Relaxed structures: GaAs0.8125P0.1875/In0.125Ga0.875As on GaAs(001)

Each layer is strained to the substrate's lattice, and an alloy is one quasirandom cell.

A superlattice of the two layers (As44Ga44In4P4), relaxed in r2SCAN:
96
Lattice="7.9917 0 0 0 7.9917 0 0 0 33.9873" pbc="T T T"
Ga 0.018 4.029 0.7
Ga 3.978 4.013 0.733
Ga 0.018 7.953 0.692
Ga 3.978 7.965 0.688
As 1.993 4.028 2.139
As 5.999 4.008 2.101
As 2.001 7.955 2.121
As 5.991 7.976 2.083
Ga 1.992 1.993 3.488
Ga 5.999 1.993 3.482
Ga 5.955 5.996 3.53
Ga 2.037 5.996 3.572
As 3.998 1.996 4.879
As 7.99 1.994 4.905
P 4.005 5.994 4.898
As 7.983 5.995 4.921
Ga 3.999 4.037 6.248
Ga 3.999 7.949 6.248
Ga 7.989 0 6.319
Ga 7.989 3.994 6.318
As 2.022 4.001 7.689
As 5.969 4 7.693
As 2.021 7.986 7.685
As 5.97 7.987 7.689
Ga 2.051 1.995 9.091
Ga 5.94 1.995 9.09
Ga 2.045 5.997 9.1
Ga 5.947 5.997 9.1
P 3.998 1.99 10.443
P 3.997 6.003 10.448
As 7.989 1.996 10.457
As 7.991 5.996 10.461
Ga 3.999 3.993 11.736
Ga 3.999 0.004 11.776
Ga 7.988 4 11.863
Ga 7.989 7.989 11.87
As 2.028 0.005 13.227
As 2.047 3.995 13.188
As 5.943 4.004 13.206
As 5.963 7.99 13.244
Ga 2.034 2.018 14.615
Ga 5.955 2.019 14.624
Ga 2.074 5.978 14.607
Ga 5.912 5.98 14.649
As 0.02 5.909 15.917
As 0.003 2.095 15.964
P 3.967 5.993 16.036
As 3.99 1.999 16.084
Ga 0.026 4.027 17.439
Ga 3.975 4.062 17.43
Ga 3.968 7.925 17.431
In 0.025 7.977 17.447
As 5.995 4.102 18.802
As 2.003 4.01 18.901
As 5.894 7.886 18.887
As 2.093 7.986 18.987
In 5.974 2.02 20.329
Ga 2.026 2.019 20.353
Ga 2.01 5.98 20.368
Ga 5.981 5.974 20.356
As 0.087 1.998 21.827
As 3.998 5.977 21.791
As 7.989 5.993 21.771
As 3.914 2.007 21.868
Ga 0.014 4.006 23.215
Ga 3.984 4.009 23.222
Ga 0.013 7.981 23.215
Ga 3.983 7.973 23.223
As 5.994 0.001 24.628
As 2.01 4.007 24.628
As 5.983 3.994 24.608
As 1.997 7.981 24.647
Ga 2.013 2.011 26.038
Ga 5.978 2.011 26.039
Ga 2.011 5.981 26.035
Ga 5.976 5.981 26.035
As 0.001 2.085 27.412
As 0.01 5.911 27.39
As 3.994 1.994 27.493
As 3.979 5.995 27.471
Ga 0.02 4.012 28.893
Ga 3.981 4.008 28.9
In 0.022 7.981 28.917
Ga 3.976 7.978 28.911
As 5.998 4.08 30.271
As 1.999 3.992 30.358
As 5.898 7.901 30.371
As 2.093 0.007 30.458
Ga 2.017 2.022 31.837
In 5.986 2.022 31.831
Ga 2.018 5.972 31.815
Ga 5.974 5.965 31.812
As 0.001 5.987 33.211
As 0.096 1.999 33.331
As 3.996 5.963 33.254
As 3.909 2.017 33.35
